Relaxed structures from a DFT study of interstitial C near the interface of SiO2 on the polar faces of 4H-SiC

They can include metastable forms and reference structures, such as a clean host or a free molecule. Learned potentials proposed many of the starting structures, and made any amorphous part.

A periodic cell (C92H8O63Si120, charge +1, net moment 1 μB), relaxed in r2SCAN:
283
Lattice="11.0972 0 0 -0.4268 11.089 0 -0.8096 0.6209 25.9901" pbc="T T T"
C 4.077 4.628 0.51
C 4.943 1.623 0.638
C 3.169 7.61 0.612
C 7.963 1.03 0.747
C 0.972 5.293 0.727
C 6.166 6.86 0.702
C 8.283 9.025 0.7
C 2.323 10.551 0.746
C 10.856 0.106 0.772
C 1.892 2.376 0.753
C 10.008 3.054 0.804
C 7.039 3.883 0.787
C 9.178 6.062 0.836
C 0.184 8.281 0.795
C 5.306 9.806 0.777
Si 3.634 2.888 1.231
Si 2.758 5.843 1.169
Si 5.749 5.127 1.306
Si 4.878 8.077 1.328
Si 1.899 8.809 1.335
Si 7.034 10.313 1.275
Si 1.468 0.655 1.379
Si 6.601 2.168 1.355
Si 0.61 3.571 1.387
Si 8.735 4.315 1.416
Si -0.223 6.58 1.439
Si 7.856 7.322 1.363
Si 9.988 9.493 1.381
Si 4.038 11.034 1.358
Si 9.634 1.358 1.508
C 2.752 5.837 3.12
C 6.596 2.147 3.238
C 3.625 2.893 3.157
C 5.732 5.109 3.199
C 7.876 7.318 3.24
C 4.878 8.067 3.211
C 1.907 8.799 3.223
C 7.035 10.306 3.191
C 4.037 11.031 3.235
C 1.473 0.664 3.256
C 9.604 1.383 3.336
C 0.622 3.605 3.261
C 8.736 4.353 3.278
C -0.22 6.568 3.288
C 10.003 9.516 3.258
Si 5.312 3.383 3.844
Si 2.345 4.121 3.82
Si 4.449 6.338 3.823
Si 1.499 7.068 3.849
Si 6.59 8.568 3.839
Si 6.172 0.424 3.861
Si 3.189 1.174 3.855
Si 0.215 1.891 3.921
Si 8.299 2.628 3.898
Si 10.448 4.84 3.896
Si 7.439 5.593 3.863
Si 9.584 7.801 3.892
Si 3.607 9.302 3.861
Si 0.622 10.022 3.878
Si 8.728 10.745 3.901
C 5.314 3.38 5.743
C 2.345 4.124 5.731
C 4.454 6.342 5.727
C 1.495 7.072 5.745
C 6.589 8.564 5.736
C 6.17 0.415 5.752
C 3.186 1.172 5.756
C 0.203 1.895 5.794
C 8.298 2.63 5.774
C 10.445 4.848 5.772
C 7.442 5.596 5.75
C 9.586 7.806 5.772
C 3.608 9.302 5.756
C 0.623 10.028 5.771
C 8.725 10.752 5.779
Si 1.484 0.667 6.402
Si 9.581 1.394 6.387
Si 6.585 2.137 6.378
Si 3.614 2.892 6.386
Si 0.642 3.628 6.382
Si 8.729 4.361 6.376
Si 5.729 5.111 6.362
Si 2.763 5.843 6.382
Si -0.215 6.578 6.373
Si 7.865 7.327 6.365
Si 4.884 8.066 6.371
Si 1.909 8.797 6.389
Si 10.012 9.53 6.399
Si 7.015 10.276 6.395
Si 4.037 11.025 6.389
C 5.725 5.115 8.246
C -0.212 6.585 8.25
C 7.862 7.336 8.241
C 1.48 0.672 8.292
C 9.578 1.395 8.258
C 6.58 2.13 8.26
C 3.613 2.888 8.286
C 0.645 3.631 8.26
C 8.731 4.362 8.252
C 2.758 5.844 8.281
C 4.886 8.066 8.267
C 1.907 8.799 8.28
C 10.012 9.538 8.283
C 7.014 10.282 8.287
C 4.034 11.023 8.286
Si 10.04 3.112 8.85
Si 6.991 3.862 8.839
Si 9.162 6.12 8.831
Si 7.874 0.922 8.912
Si 4.882 1.654 8.938
Si 1.909 2.404 8.925
Si 4.032 4.612 8.919
Si 1.052 5.35 8.914
Si 6.164 6.835 8.891
Si 3.188 7.568 8.918
Si 0.199 8.304 8.904
Si 8.297 9.049 8.904
Si 5.307 9.787 8.92
Si 2.332 10.525 8.917
Si -0.663 11.269 8.907
C 10.05 3.106 10.711
C 6.982 3.855 10.691
C 9.16 6.129 10.681
C 7.877 0.929 10.821
C 1.905 2.414 10.833
C 4.035 4.614 10.829
C 1.047 5.35 10.827
C 6.165 6.835 10.792
C 3.19 7.571 10.827
C 0.193 8.301 10.797
C 8.295 9.051 10.799
C 5.306 9.788 10.826
C 2.326 10.528 10.809
C -0.668 11.281 10.8
C 4.877 1.654 10.87
Si 8.73 4.364 11.102
Si 1.471 0.68 11.413
Si 9.587 1.437 11.442
Si 6.604 2.169 11.445
Si 5.768 5.098 11.393
Si -0.261 6.57 11.408
Si 7.88 7.308 11.396
Si 1.895 8.804 11.425
Si 10.013 9.549 11.397
Si 7.018 10.286 11.432
Si 3.597 2.905 11.499
Si 0.601 3.628 11.458
Si 2.76 5.848 11.46
Si 4.899 8.065 11.465
Si 4.02 11.002 11.482
C 8.735 4.353 12.828
C 1.475 0.683 13.275
C 5.81 5.086 13.28
C -0.293 6.547 13.32
C 7.896 7.283 13.302
C 1.876 8.801 13.304
C 10.013 9.571 13.269
C 7.018 10.29 13.319
C 9.585 1.472 13.414
C 6.618 2.182 13.38
C 0.561 3.633 13.419
C 2.775 5.862 13.371
C 4.915 8.059 13.415
C 4.019 10.984 13.412
C 3.578 2.924 13.467
Si 7.631 5.448 13.804
Si 8.353 2.887 13.873
Si 10.191 4.802 13.857
Si 4.544 6.302 13.924
Si 1.417 7.08 13.909
Si 9.589 7.834 13.867
Si 0.615 10.05 13.891
Si 8.727 10.806 13.899
Si 6.172 0.435 13.958
Si 3.162 1.151 13.967
Si 0.222 1.88 13.994
Si 5.343 3.412 13.953
Si 2.241 4.197 14.049
Si 6.655 8.543 13.962
Si 3.554 9.217 14.04
C 8.713 4.408 15.146
H 1.265 7.152 15.359
O 9.523 8.012 15.504
O 0.672 10.209 15.543
O 8.727 10.604 15.54
O 6.091 0.446 15.583
O 2.96 1.032 15.604
O 5.497 3.605 15.597
O 4.753 6.151 15.566
O 6.976 8.624 15.602
O 0.422 1.655 15.664
O 1.986 4.467 15.681
O 3.332 8.921 15.664
Si 8.471 9.102 16.102
Si 1.533 0.544 16.221
H 8.698 4.437 16.229
Si 5.147 4.888 16.504
Si 6.212 0.746 17.142
H 10.428 1.71 17.076
Si 2.378 5.112 17.117
O 2.414 6.728 17.141
Si 3.084 8.215 17.114
O 7.491 1.7 17.39
O 3.865 4.553 17.44
O 4.913 1.542 17.705
O 6.229 5.242 17.659
O 8.697 9.149 17.687
O 4.552 8.111 17.787
O 1.226 11.498 17.827
O 5.971 10.415 17.901
O 10.093 1.577 17.979
O 2.136 9.103 18.085
O 8.717 6.542 18.177
Si 8.662 2.138 18.392
O 8.712 3.789 18.375
O 1.497 4.538 18.367
Si 5.519 9.057 18.654
Si 8.353 8.023 18.771
Si 1.488 10.319 18.931
Si 8.471 5.221 19.037
Si 4.585 2.198 19.144
O 6.784 8.151 19.092
Si 5.764 5.052 19.243
O 3.017 2.548 19.278
O 5.461 3.496 19.503
O 0.065 9.969 19.61
Si 1.937 3.66 19.664
H 4.728 5.958 19.721
O 8.318 1.625 19.887
O 7.188 5.339 19.997
O 4.758 9.479 20
O 9.263 8.196 20.084
O 5.026 1.098 20.231
O 2.474 10.702 20.184
O 0.612 2.896 20.252
C 9.876 5.002 20.284
Si 10.1 9.444 20.698
Si 4.035 10.742 20.675
O 2.494 4.576 20.905
O 8.992 10.563 21.081
Si 8.722 0.916 21.276
O 9.688 4.286 21.256
Si -0.188 3.058 21.631
O 0.918 6.425 21.797
O 9.943 1.839 21.894
O -0.207 8.868 21.985
O 7.386 0.851 22.193
Si 1.748 5.106 22.25
O 4.51 10.673 22.222
O 0.71 3.867 22.69
Si 0.182 7.514 22.763
Si 5.63 11.506 23.067
O 9.908 6.753 23.21
O 2.62 5.545 23.515
O 5.256 1.594 23.795
O 1.175 7.844 23.99
O 8.818 4.439 24.1
O 4.108 3.689 24.218
O 2.663 1.542 24.341
O 5.136 5.977 24.328
O 3.949 8.157 24.265
O 6.691 8.256 24.272
O 2.349 10.071 24.308
O 8.703 10.413 24.322
O 6.151 10.649 24.315
O 0.001 11.264 24.319
O 9.793 2.071 24.378
Si 9.547 5.86 24.505
Si 3.738 5.17 24.642
Si 4.102 2.189 24.744
Si 5.345 7.511 24.827
Si 2.445 8.523 24.751
Si 7.323 9.68 24.842
Si 1.506 11.3 24.897
Si 9.641 11.642 24.909
Si 8.783 3.127 25.087
O 7.445 2.13 25.334
O -0.115 5.674 25.282
O 8.5 6.737 25.371
H 0.999 3.008 25.648
H 6.273 4.498 25.683
H -0.652 8.857 25.689
H 4.464 10.437 25.675

A periodic cell (C92H8O63Si120, charge +1, net moment 1 μB), relaxed in r2SCAN:
283
Lattice="11.0972 0 0 -0.4268 11.089 0 -0.8096 0.6209 25.9901" pbc="T T T"
C 4.056 4.636 0.504
C 4.926 1.638 0.632
C 3.165 7.62 0.62
C 7.956 1.038 0.729
C 0.972 5.299 0.725
C 6.156 6.859 0.692
C 8.27 9.027 0.693
C 2.313 10.556 0.748
C 10.845 0.109 0.751
C 1.882 2.379 0.75
C 10.011 3.051 0.769
C 7.029 3.888 0.767
C 9.179 6.065 0.808
C 0.179 8.286 0.795
C 5.299 9.814 0.773
Si 3.619 2.893 1.236
Si 2.75 5.851 1.18
Si 6.593 2.173 1.342
Si 5.74 5.129 1.299
Si 7.852 7.322 1.349
Si 4.878 8.085 1.333
Si 1.89 8.819 1.342
Si 7.029 10.32 1.271
Si 1.454 0.658 1.375
Si 0.603 3.574 1.381
Si 8.733 4.314 1.387
Si -0.229 6.583 1.434
Si 9.977 9.499 1.375
Si 4.03 11.042 1.356
Si 9.628 1.363 1.49
C 2.749 5.842 3.122
C 6.591 2.149 3.226
C 3.617 2.897 3.156
C 5.726 5.11 3.19
C 7.873 7.317 3.227
C 4.875 8.07 3.21
C 1.902 8.803 3.224
C 7.031 10.31 3.186
C 4.032 11.035 3.231
C 1.465 0.666 3.251
C 9.6 1.387 3.321
C 0.616 3.608 3.254
C 8.733 4.354 3.255
C -0.225 6.57 3.282
C 9.997 9.52 3.251
Si 5.308 3.384 3.841
Si 2.338 4.123 3.821
Si 4.447 6.34 3.825
Si 6.59 8.57 3.836
Si 6.168 0.427 3.859
Si 3.182 1.176 3.854
Si 0.207 1.893 3.918
Si 8.295 2.63 3.888
Si 10.442 4.842 3.89
Si 7.437 5.593 3.854
Si 1.493 7.071 3.851
Si 9.579 7.803 3.887
Si 3.604 9.306 3.863
Si 0.616 10.025 3.878
Si 8.723 10.75 3.896
C 6.168 0.416 5.749
C 5.311 3.379 5.739
C 2.341 4.124 5.729
C 7.441 5.594 5.742
C 4.452 6.342 5.725
C 1.492 7.072 5.743
C 6.588 8.564 5.732
C 3.182 1.171 5.754
C 0.199 1.896 5.789
C 8.295 2.63 5.765
C 10.441 4.848 5.766
C 9.583 7.806 5.766
C 3.606 9.303 5.754
C 0.62 10.028 5.77
C 8.723 10.754 5.774
Si 1.48 0.668 6.404
Si 9.577 1.395 6.388
Si 6.584 2.136 6.379
Si 3.611 2.891 6.387
Si 0.638 3.627 6.382
Si 8.726 4.36 6.374
Si 5.728 5.11 6.362
Si 2.761 5.843 6.383
Si -0.218 6.577 6.373
Si 7.863 7.326 6.365
Si 4.883 8.066 6.372
Si 1.906 8.797 6.39
Si 10.009 9.531 6.4
Si 7.014 10.277 6.396
Si 4.035 11.025 6.391
C 8.73 4.359 8.25
C 5.726 5.112 8.244
C -0.213 6.583 8.248
C 7.862 7.333 8.239
C 1.479 0.671 8.292
C 9.577 1.393 8.258
C 6.581 2.128 8.26
C 3.613 2.886 8.285
C 0.644 3.629 8.259
C 2.759 5.843 8.28
C 4.886 8.064 8.266
C 1.907 8.798 8.279
C 10.011 9.536 8.283
C 7.014 10.28 8.286
C 4.034 11.021 8.286
Si 6.992 3.859 8.843
Si 9.162 6.115 8.833
Si 7.874 0.919 8.919
Si 4.882 1.653 8.942
Si 1.909 2.402 8.928
Si 10.039 3.108 8.855
Si 4.033 4.61 8.921
Si 1.052 5.348 8.915
Si 6.164 6.832 8.894
Si 3.188 7.567 8.921
Si 0.197 8.302 8.906
Si 8.296 9.047 8.908
Si 5.308 9.785 8.925
Si 2.331 10.524 8.919
Si -0.664 11.267 8.912
C 10.051 3.098 10.717
C 6.984 3.85 10.695
C 9.162 6.121 10.682
C 7.878 0.924 10.83
C 1.907 2.411 10.835
C 4.038 4.611 10.829
C 1.052 5.345 10.826
C 6.166 6.831 10.792
C 3.193 7.569 10.827
C 0.194 8.297 10.797
C 8.296 9.046 10.803
C 5.309 9.785 10.83
C 2.326 10.525 10.808
C -0.668 11.276 10.804
C 4.88 1.651 10.871
Si 8.732 4.356 11.113
Si 1.472 0.677 11.418
Si 5.771 5.094 11.4
Si -0.258 6.563 11.407
Si 7.882 7.301 11.399
Si 1.896 8.8 11.428
Si 10.014 9.544 11.406
Si 7.021 10.28 11.447
Si 9.587 1.428 11.459
Si 6.606 2.165 11.458
Si 3.601 2.902 11.504
Si 0.604 3.623 11.464
Si 2.765 5.845 11.463
Si 4.901 8.061 11.472
Si 4.021 10.999 11.484
C 8.739 4.341 12.838
C 1.477 0.679 13.278
C 5.815 5.082 13.284
C -0.285 6.536 13.312
C 7.901 7.273 13.299
C 1.878 8.797 13.306
C 10.017 9.561 13.278
C 7.022 10.28 13.337
C 9.585 1.456 13.439
C 6.62 2.177 13.394
C 0.566 3.628 13.422
C 2.784 5.86 13.372
C 4.919 8.055 13.42
C 4.02 10.98 13.408
C 3.584 2.921 13.468
Si 7.637 5.44 13.813
Si 8.356 2.88 13.894
Si 10.195 4.795 13.865
Si 4.554 6.299 13.938
Si 1.421 7.073 13.909
Si 9.597 7.817 13.863
Si 0.619 10.046 13.898
Si 8.73 10.782 13.938
Si 6.17 0.426 13.968
Si 3.166 1.149 13.968
Si 0.225 1.876 14.003
Si 5.348 3.412 13.973
Si 2.25 4.194 14.049
Si 6.662 8.529 13.977
Si 3.556 9.217 14.043
C 8.719 4.408 15.163
H 1.262 7.145 15.358
O 9.54 7.954 15.497
O 0.676 10.214 15.549
O 6.06 0.418 15.589
O 2.964 1.034 15.604
O 5.506 3.619 15.611
O 4.787 6.162 15.575
O 6.989 8.574 15.615
O 8.736 10.533 15.575
O 0.427 1.662 15.67
O 2.009 4.473 15.675
O 3.327 8.94 15.666
Si 8.489 9.021 16.138
Si 1.538 0.551 16.224
H 8.7 4.45 16.249
Si 5.189 4.91 16.534
Si 6.228 0.747 17.141
H 10.404 1.708 17.102
Si 2.409 5.13 17.103
O 2.437 6.744 17.126
Si 3.074 8.243 17.12
O 7.459 1.785 17.301
O 3.888 4.572 17.442
O 4.9 1.475 17.742
O 6.285 5.269 17.669
O 8.759 8.983 17.712
O 1.661 0.43 17.832
O 4.532 8.179 17.809
O 6.07 10.416 17.892
O 10.024 1.52 17.974
O 2.083 9.106 18.077
O 1.507 4.552 18.332
Si 8.609 2.149 18.372
O 8.752 3.771 18.525
Si 5.575 9.066 18.648
O 8.964 6.496 18.697
Si 8.392 8 18.931
Si 1.486 10.34 18.936
Si 4.581 2.208 19.149
O 6.783 8.066 19.051
O 3.006 2.566 19.299
Si 5.896 5.039 19.263
O 5.483 3.491 19.451
Si 8.714 5.087 19.464
Si 1.888 3.656 19.625
H 4.86 5.946 19.749
O 0.066 10.069 19.664
O 8.133 1.463 19.765
O 4.86 9.534 20.011
O 7.252 5.224 20.14
O 0.54 2.978 20.218
O 2.511 10.664 20.175
O 4.995 1.147 20.285
O 9.054 8.595 20.277
C 0.901 6.968 20.382
O 9.848 4.902 20.621
Si 4.065 10.759 20.677
Si 10.066 9.736 20.786
O 2.452 4.608 20.888
Si 8.628 1.182 21.267
Si -0.54 3.593 21.265
O 9.227 11.011 21.307
O 9.485 2.501 21.709
O 0.999 6.697 21.668
O -0.258 9.072 22.084
O 7.327 0.95 22.211
Si 1.722 5.067 22.229
O 4.496 10.684 22.239
O 0.386 4.216 22.502
Si 0.092 7.75 22.862
Si 5.604 11.54 23.074
O 9.971 6.769 23.191
O 2.524 5.573 23.497
O 5.219 1.608 23.83
O 1.196 7.878 23.99
O 8.846 4.444 24.078
O 3.996 3.701 24.18
O 2.612 1.562 24.347
O 9.769 2.025 24.299
O 5.076 5.979 24.303
O 3.94 8.167 24.255
O 6.675 8.249 24.268
O 2.359 10.098 24.316
O 8.7 10.37 24.318
O 6.147 10.661 24.303
O -0.011 11.215 24.323
Si 9.58 5.849 24.491
Si 3.68 5.184 24.636
Si 4.052 2.208 24.745
Si 5.33 7.506 24.821
Si 2.468 8.564 24.782
Si 7.303 9.678 24.834
Si 1.486 11.309 24.903
Si 9.624 11.619 24.882
Si 8.799 3.106 25.04
O 7.449 2.128 25.315
O -0.084 5.689 25.271
O 8.539 6.753 25.339
H 0.991 3.007 25.645
H 6.257 4.497 25.663
H -0.66 8.871 25.69
H 4.464 10.448 25.671

A periodic cell (C92H8O63Si120, charge +1, net moment 1 μB), relaxed in r2SCAN:
283
Lattice="11.0972 0 0 -0.4268 11.089 0 -0.8096 0.6209 25.9901" pbc="T T T"
C 4.064 4.635 0.509
C 4.932 1.634 0.642
C 3.173 7.628 0.631
C 10.849 0.116 0.747
C 7.96 1.04 0.73
C 0.973 5.302 0.722
C 6.158 6.863 0.696
C 8.277 9.028 0.694
C 1.888 2.383 0.753
C 10.016 3.052 0.768
C 7.034 3.89 0.771
C 9.182 6.067 0.811
C 0.184 8.291 0.797
C 5.304 9.816 0.778
C 2.316 10.561 0.75
Si 3.626 2.896 1.237
Si 2.755 5.854 1.172
Si 6.597 2.175 1.345
Si 5.743 5.131 1.298
Si 4.88 8.086 1.336
Si 1.894 8.82 1.343
Si 7.033 10.321 1.27
Si 1.459 0.663 1.374
Si 0.607 3.579 1.379
Si 8.738 4.317 1.387
Si -0.225 6.587 1.431
Si 7.854 7.322 1.351
Si 9.984 9.502 1.371
Si 4.034 11.042 1.359
Si 9.632 1.366 1.488
C 2.752 5.843 3.122
C 6.595 2.15 3.23
C 3.621 2.898 3.16
C 5.73 5.111 3.193
C 7.877 7.319 3.23
C 4.88 8.072 3.216
C 1.906 8.806 3.228
C 7.035 10.311 3.187
C 4.035 11.035 3.236
C 1.468 0.668 3.253
C 9.603 1.389 3.322
C 0.619 3.609 3.255
C 8.738 4.355 3.257
C -0.221 6.572 3.283
C 10.001 9.523 3.251
Si 5.311 3.386 3.841
Si 2.341 4.125 3.819
Si 4.45 6.341 3.824
Si 1.498 7.072 3.849
Si 6.593 8.571 3.837
Si 6.172 0.428 3.858
Si 3.185 1.177 3.854
Si 0.211 1.896 3.916
Si 8.3 2.632 3.887
Si 10.446 4.844 3.889
Si 7.441 5.594 3.853
Si 9.583 7.805 3.885
Si 3.608 9.306 3.864
Si 0.62 10.027 3.878
Si 8.727 10.752 3.895
C 5.315 3.38 5.742
C 2.345 4.125 5.731
C 7.444 5.595 5.744
C 4.455 6.342 5.727
C 1.495 7.073 5.745
C 6.592 8.565 5.735
C 6.171 0.417 5.751
C 3.185 1.172 5.757
C 0.202 1.897 5.791
C 8.299 2.631 5.767
C 10.445 4.849 5.767
C 9.587 7.808 5.768
C 3.609 9.303 5.758
C 0.623 10.03 5.772
C 8.726 10.755 5.775
Si 1.483 0.669 6.402
Si 9.581 1.396 6.386
Si 6.588 2.137 6.377
Si 3.614 2.892 6.386
Si 0.642 3.629 6.381
Si 8.73 4.361 6.373
Si 5.732 5.11 6.361
Si 2.764 5.843 6.382
Si -0.215 6.578 6.372
Si 7.867 7.327 6.364
Si 4.886 8.066 6.371
Si 1.909 8.798 6.389
Si 10.012 9.532 6.398
Si 7.017 10.278 6.395
Si 4.038 11.026 6.389
C 5.729 5.112 8.247
C -0.21 6.583 8.25
C 7.864 7.333 8.241
C 1.481 0.671 8.293
C 9.58 1.393 8.259
C 6.584 2.128 8.261
C 3.616 2.887 8.287
C 0.647 3.629 8.261
C 8.733 4.359 8.252
C 2.761 5.842 8.282
C 4.889 8.064 8.268
C 1.909 8.797 8.281
C 10.014 9.536 8.284
C 7.017 10.281 8.288
C 4.037 11.021 8.287
Si 6.995 3.859 8.842
Si 9.165 6.115 8.832
Si 7.877 0.919 8.916
Si 4.885 1.652 8.939
Si 1.912 2.402 8.927
Si 10.042 3.109 8.854
Si 4.036 4.609 8.921
Si 1.055 5.348 8.915
Si 6.167 6.832 8.893
Si 3.191 7.566 8.919
Si 0.2 8.302 8.904
Si 8.299 9.047 8.906
Si 5.311 9.784 8.923
Si 2.333 10.524 8.917
Si -0.662 11.267 8.91
C 10.054 3.098 10.717
C 6.987 3.85 10.697
C 9.164 6.121 10.684
C 7.881 0.924 10.83
C 1.91 2.41 10.837
C 4.041 4.61 10.832
C 1.054 5.345 10.83
C 6.168 6.83 10.795
C 3.195 7.568 10.829
C 0.195 8.296 10.798
C 8.298 9.046 10.803
C 5.311 9.783 10.83
C 2.327 10.524 10.809
C -0.665 11.275 10.805
C 4.883 1.65 10.872
Si 8.735 4.356 11.112
Si 1.474 0.675 11.417
Si 5.773 5.093 11.4
Si -0.256 6.563 11.407
Si 7.884 7.301 11.398
Si 1.898 8.799 11.426
Si 10.015 9.544 11.403
Si 7.022 10.28 11.442
Si 9.59 1.428 11.453
Si 6.608 2.164 11.455
Si 3.605 2.9 11.503
Si 0.607 3.623 11.463
Si 2.768 5.845 11.464
Si 4.903 8.06 11.47
Si 4.022 10.996 11.48
C 8.741 4.341 12.838
C 1.478 0.677 13.279
C 5.818 5.08 13.289
C -0.285 6.536 13.316
C 7.902 7.273 13.302
C 1.878 8.794 13.305
C 10.017 9.56 13.278
C 7.022 10.28 13.333
C 9.588 1.457 13.435
C 6.622 2.174 13.397
C 0.57 3.627 13.426
C 2.788 5.857 13.378
C 4.92 8.053 13.422
C 4.018 10.976 13.406
C 3.59 2.917 13.472
Si 7.639 5.441 13.81
Si 8.358 2.878 13.889
Si 10.2 4.794 13.863
Si 4.559 6.298 13.941
Si 1.422 7.071 13.91
Si 9.597 7.819 13.866
Si 0.619 10.043 13.897
Si 8.73 10.786 13.928
Si 6.167 0.422 13.961
Si 3.166 1.145 13.969
Si 0.227 1.874 14.002
Si 5.352 3.41 13.975
Si 2.258 4.188 14.046
Si 6.661 8.53 13.972
Si 3.554 9.213 14.041
C 8.722 4.405 15.16
H 1.263 7.141 15.358
O 9.533 7.965 15.504
O 0.674 10.207 15.549
O 6.04 0.405 15.582
O 2.964 1.026 15.607
O 5.518 3.619 15.619
O 4.803 6.159 15.584
O 6.982 8.583 15.613
O 8.731 10.549 15.568
O 0.426 1.655 15.673
O 2.034 4.453 15.677
O 3.317 8.928 15.665
Si 8.48 9.039 16.126
Si 1.538 0.542 16.226
H 8.705 4.442 16.245
Si 5.2 4.907 16.54
Si 6.197 0.737 17.13
H 10.414 1.696 17.073
Si 2.419 5.112 17.104
O 2.421 6.726 17.131
Si 3.06 8.227 17.115
O 7.448 1.759 17.282
O 3.907 4.582 17.464
O 4.89 1.494 17.734
O 6.282 5.248 17.713
O 8.73 9.027 17.706
O 4.526 8.145 17.791
O 1.228 11.504 17.834
O 6.021 10.413 17.898
O 10.033 1.525 17.952
O 2.088 9.094 18.084
Si 8.599 2.093 18.348
O 1.527 4.502 18.323
O 8.733 3.735 18.521
O 8.839 6.511 18.588
Si 5.529 9.06 18.645
Si 8.352 8.05 18.915
Si 1.475 10.323 18.942
O 6.753 8.086 19.064
Si 4.576 2.18 19.164
O 3.016 2.56 19.328
Si 5.819 5.018 19.292
Si 8.545 5.108 19.291
O 5.479 3.463 19.489
O 0.054 10.019 19.65
O 8.131 1.418 19.741
Si 1.931 3.681 19.669
H 4.805 5.939 19.785
C -0.116 5.745 20.014
O 4.796 9.495 20.003
O 0.567 2.933 20.201
O 7.214 5.208 20.158
O 2.485 10.676 20.183
O 5.008 1.101 20.27
O 9.054 8.568 20.262
O 9.953 4.968 20.421
Si 4.039 10.732 20.687
Si 10.086 9.693 20.812
O 2.462 4.613 20.92
Si 8.617 1.146 21.249
Si -0.434 3.479 21.318
O 9.251 11.008 21.292
O 9.432 2.546 21.633
O 1.056 6.709 21.808
O -0.254 9.026 22.08
O 7.325 0.933 22.194
Si 1.679 5.253 22.196
O 4.505 10.654 22.235
O 0.379 4.24 22.474
Si 0.177 7.662 22.806
Si 5.602 11.517 23.076
O 9.956 6.778 23.187
O 2.518 5.502 23.537
O 5.21 1.576 23.822
O 8.843 4.452 24.076
O 1.129 7.935 24.075
O 4.105 3.703 24.216
O 9.752 2.026 24.271
O 5.077 5.994 24.303
O 3.929 8.178 24.264
O 6.671 8.252 24.269
O 2.386 10.122 24.327
O 8.709 10.373 24.317
O 6.165 10.659 24.302
O -0.001 11.247 24.315
O 2.616 1.59 24.357
Si 9.579 5.873 24.48
Si 3.689 5.174 24.632
Si 4.069 2.208 24.754
Si 5.319 7.516 24.822
Si 2.447 8.574 24.784
Si 7.317 9.67 24.837
Si 1.496 11.324 24.902
Si 9.63 11.626 24.877
Si 8.797 3.116 25.037
O 7.449 2.134 25.316
O -0.095 5.678 25.275
O 8.532 6.757 25.346
H 1 3.015 25.648
H 6.257 4.5 25.667
H -0.645 8.868 25.692
H 4.462 10.446 25.676
